Relaxed structures: Co(0001) on Y2Si2O7(110) (thortveitite structure)

The metal film is strained to fit the substrate, and the learned potential PET-MAD placed it. DFT then relaxed the substrate's upper half and the film's two nearest planes, with the rest of the film rigid.

The substrate's slab alone (28 O, 8 Si and 8 Y atoms), relaxed in r2SCAN+rVV10:
44
Lattice="4.7169 0 0 -1.3987 11.2092 0 0 0 28.5369" pbc="T T F"
O 0.268 0.73 5.5
O -0.432 6.335 5.5
O 1.794 3.027 5.726
O 1.095 8.632 5.726
Y 2.767 4.925 6.073
Y 2.067 10.529 6.073
Si 1.117 1.747 6.428
Si 0.417 7.352 6.428
O 2.238 0.748 7.148
O 1.538 6.352 7.148
O 0.198 2.3 7.691
O -0.501 7.905 7.691
O 3.421 4.511 8.093
O 2.721 10.116 8.093
Si 4.29 3.315 8.805
Si 3.591 8.92 8.805
Y 2.631 0.303 9.303
Y 1.932 5.907 9.303
O 3.341 2.366 9.723
O 0.745 4.018 9.692
O 2.642 7.971 9.723
O 0.046 9.622 9.692
O 1.195 1.028 10.86
O 0.496 6.633 10.86
O 3.05 5.043 11.07
O 2.351 10.648 11.07
Y 1.903 3.099 11.366
Y 1.204 8.704 11.366
Si 0.271 0.13 11.861
Si -0.428 5.734 11.861
O 0.448 4.55 12.581
O -0.252 10.154 12.581
O 4.449 1.223 12.953
O 3.75 6.828 12.953
O 2.36 2.7 13.512
O 1.661 8.304 13.512
Si 3.509 1.729 14.223
Si 2.81 7.333 14.223
Y 1.151 4.149 14.583
Y 0.451 9.753 14.583
O 2.862 0.423 14.91
O 2.163 6.028 14.91
O 4.336 2.751 15.164
O 3.637 8.355 15.164

The strained film alone (40 Co atoms), relaxed in r2SCAN+rVV10:
40
Lattice="4.7169 0 0 -1.3987 11.2092 0 0 0 28.5369" pbc="T T F"
Co 1.543 2.049 17.392
Co 3.901 2.049 17.392
Co 0.32 4.291 17.392
Co 2.678 4.29 17.392
Co 1.455 6.533 17.392
Co 3.813 6.533 17.392
Co 0.232 8.774 17.392
Co 2.59 8.774 17.392
Co -0.991 11.016 17.392
Co 1.367 11.016 17.392
Co 1.605 0.646 19.32
Co 3.964 0.646 19.32
Co 0.382 2.888 19.32
Co 2.741 2.888 19.32
Co 1.517 5.13 19.32
Co 3.876 5.13 19.32
Co 0.294 7.372 19.32
Co 2.653 7.372 19.32
Co -0.929 9.614 19.32
Co 1.43 9.614 19.32
Co 1.541 2.011 21.356
Co 3.9 2.011 21.356
Co 0.318 4.253 21.356
Co 2.677 4.253 21.356
Co 1.453 6.495 21.356
Co 3.812 6.495 21.356
Co 0.23 8.737 21.356
Co 2.589 8.737 21.356
Co -0.993 10.979 21.356
Co 1.366 10.979 21.356
Co 1.57 0.517 23.36
Co 3.929 0.517 23.36
Co 0.347 2.758 23.36
Co 2.706 2.758 23.36
Co 1.483 5 23.36
Co 3.841 5 23.36
Co 0.26 7.242 23.36
Co 2.618 7.242 23.36
Co -0.964 9.484 23.36
Co 1.395 9.484 23.36
